Relaxed structures: Fm-3m Pt(110) on P-3m1 Co2AlSi2(01-11)

4 cells of Pt(110) on 2 of Co2AlSi2(01-11), with [001] along [2-1-10]; the film is strained by +2.1% and −1.3% in the plane and −0.2% along its normal. The learned potential PET-MAD placed the film on the substrate, for up to three pairs of terminations. DFT then relaxed up to 6 Å on each side of the interface, with the rest of the substrate held and the rest of the film rigid, and the same atoms of each slab alone.

The interface (Al10Co20Pt36Si20), relaxed in r2SCAN+rVV10:
86
Lattice="3.8839 0 0 0 11.3656 0 0 0 38.4" pbc="T T F"
Si 1.94 4.746 6.858
Si 3.882 10.429 6.858
Co 3.882 3.559 7.119
Co 1.94 9.241 7.119
Al 1.94 2.176 7.262
Al 3.882 7.858 7.262
Co 3.882 1.015 7.957
Co 1.94 6.698 7.957
Si 3.881 5.384 8.364
Si 1.939 11.067 8.364
Si 0 2.903 9.31
Si 1.942 8.586 9.31
Co 1.941 1.564 9.726
Co 0 7.246 9.726
Al 0 0.314 10.192
Al 1.942 5.997 10.192
Co 0 4.717 10.668
Co 1.942 10.4 10.668
Si 1.942 3.374 11.035
Si 0.001 9.056 11.035
Si 1.942 0.911 12.026
Si 0 6.594 12.026
Co 1.942 5.243 12.425
Co 0 10.925 12.425
Al 0 3.982 12.89
Al 1.942 9.664 12.89
Co 1.942 2.72 13.355
Co 0 8.403 13.355
Si 0 1.37 13.754
Si 1.942 7.052 13.754
Si 1.941 4.605 14.725
Si 3.882 10.296 14.764
Co 3.882 3.23 15.072
Co 1.941 8.958 15.155
Al 1.941 1.985 15.602
Al 3.883 7.655 15.613
Co 0 0.754 16.117
Co 1.942 6.373 16.121
Si 0.001 5.086 16.366
Si 1.939 10.787 16.547
Si 0 2.706 17.294
Si 1.938 8.277 17.386
Co 3.88 6.866 17.888
Co 1.944 1.493 17.958
Al 3.88 0.061 18.336
Co 0.04 4.46 18.532
Si 3.878 8.898 18.807
Co 1.932 10.078 18.759
Si 1.959 3.425 19.387
Al 1.915 6.171 19.413
Pt 0.002 1.978 19.885
Pt 3.84 7.497 20.601
Pt 3.854 10.482 20.59
Pt 3.806 4.844 20.884
Pt 1.885 3.158 21.771
Pt 1.908 0.483 21.885
Pt 1.903 9.059 21.955
Pt 1.88 6.191 22.144
Pt 3.838 1.899 23.264
Pt 3.834 7.645 23.381
Pt 3.842 10.483 23.37
Pt 3.834 4.689 23.489
Pt 1.897 0.508 24.73
Pt 1.893 3.277 24.713
Pt 1.895 9.042 24.743
Pt 1.894 6.186 24.808
Pt 3.836 1.912 26.152
Pt 3.836 4.754 26.152
Pt 3.836 7.595 26.152
Pt 3.836 10.437 26.152
Pt 1.894 0.492 27.509
Pt 1.894 3.333 27.509
Pt 1.894 6.175 27.509
Pt 1.894 9.016 27.509
Pt 3.837 1.913 28.89
Pt 3.837 4.755 28.89
Pt 3.837 7.596 28.89
Pt 3.837 10.438 28.89
Pt 1.899 0.492 30.381
Pt 1.899 3.333 30.381
Pt 1.899 6.175 30.381
Pt 1.899 9.016 30.381
Pt 3.842 1.912 31.56
Pt 3.842 4.753 31.56
Pt 3.842 7.595 31.56
Pt 3.842 10.436 31.56

The strained slab of Fm-3m Pt(110) alone (Pt36), relaxed in r2SCAN+rVV10:
36
Lattice="3.8839 0 0 0 11.3656 0 0 0 24" pbc="T T F"
Pt 3.828 1.92 6.623
Pt 3.828 4.76 6.622
Pt 3.828 7.603 6.622
Pt 3.828 10.444 6.623
Pt 1.885 0.497 7.79
Pt 1.885 3.338 7.791
Pt 1.885 6.179 7.789
Pt 1.885 9.021 7.79
Pt 3.826 1.914 9.283
Pt 3.826 4.756 9.283
Pt 3.826 7.597 9.283
Pt 3.826 10.438 9.283
Pt 1.883 0.492 10.621
Pt 1.883 3.334 10.621
Pt 1.883 6.175 10.621
Pt 1.883 9.016 10.621
Pt 3.824 1.913 12.008
Pt 3.824 4.755 12.008
Pt 3.824 7.596 12.008
Pt 3.824 10.438 12.008
Pt 1.882 0.493 13.364
Pt 1.882 3.334 13.364
Pt 1.882 6.176 13.364
Pt 1.882 9.017 13.364
Pt 3.825 1.914 14.746
Pt 3.825 4.756 14.746
Pt 3.825 7.597 14.746
Pt 3.825 10.438 14.746
Pt 1.887 0.493 16.237
Pt 1.887 3.334 16.237
Pt 1.887 6.176 16.237
Pt 1.887 9.017 16.237
Pt 3.831 1.913 17.416
Pt 3.831 4.754 17.416
Pt 3.831 7.596 17.416
Pt 3.831 10.437 17.416
